Relaxed crystal structures

Cs2LiCl3 (Pnma), relaxed in r2SCAN0:
{"group": "Pnma", "cell": {"a": 13.244, "b": 4.406, "c": 13.709}, "sites": [["Cs", "4c", 0.1669, 0.25, 0.4689], ["Cs", "4c", 0.5141, 0.25, 0.6684], ["Li", "4c", 0.2564, 0.25, 0.188], ["Cl", "4c", 0.1486, 0.25, 0.0527], ["Cl", "4c", 0.4278, 0.25, 0.1428], ["Cl", "4c", 0.272, 0.25, 0.7708]]}

LiBaCl3 (Pnma), relaxed in r2SCAN0:
{"group": "Pnma", "cell": {"a": 7.503, "b": 9.704, "c": 6.741}, "sites": [["Ba", "4c", 0.0903, 0.25, 0.9722], ["Li", "4b", 0, 0, 0.5], ["Cl", "4c", 0.4898, 0.25, 0.078], ["Cl", "8d", 0.3094, 0.0423, 0.6898]]}

LiRaCl3 (Pnma), relaxed in r2SCAN0:
{"group": "Pnma", "cell": {"a": 7.235, "b": 9.944, "c": 6.957}, "sites": [["Ra", "4c", 0.0605, 0.25, 0.9846], ["Li", "4b", 0, 0, 0.5], ["Cl", "4c", 0.4986, 0.25, 0.0574], ["Cl", "8d", 0.2929, 0.0311, 0.7079]]}

Li2BaCl4 (I422), relaxed in r2SCAN0:
{"group": "I422", "cell": {"a": 7.514, "c": 6.181}, "sites": [["Ba", "2a", 0, 0, 0], ["Li", "4c", 0, 0.5, 0], ["Cl", "8j", 0.1659, 0.6659, 0.25]]}

LiSrCl3 (Cmcm), relaxed in r2SCAN0:
{"group": "Cmcm", "cell": {"a": 4.004, "b": 12.26, "c": 9.118}, "sites": [["Sr", "4c", 0, 0.2556, 0.25], ["Li", "4a", 0, 0, 0], ["Cl", "4c", 0, 0.9284, 0.25], ["Cl", "8f", 0, 0.6405, 0.4406]]}
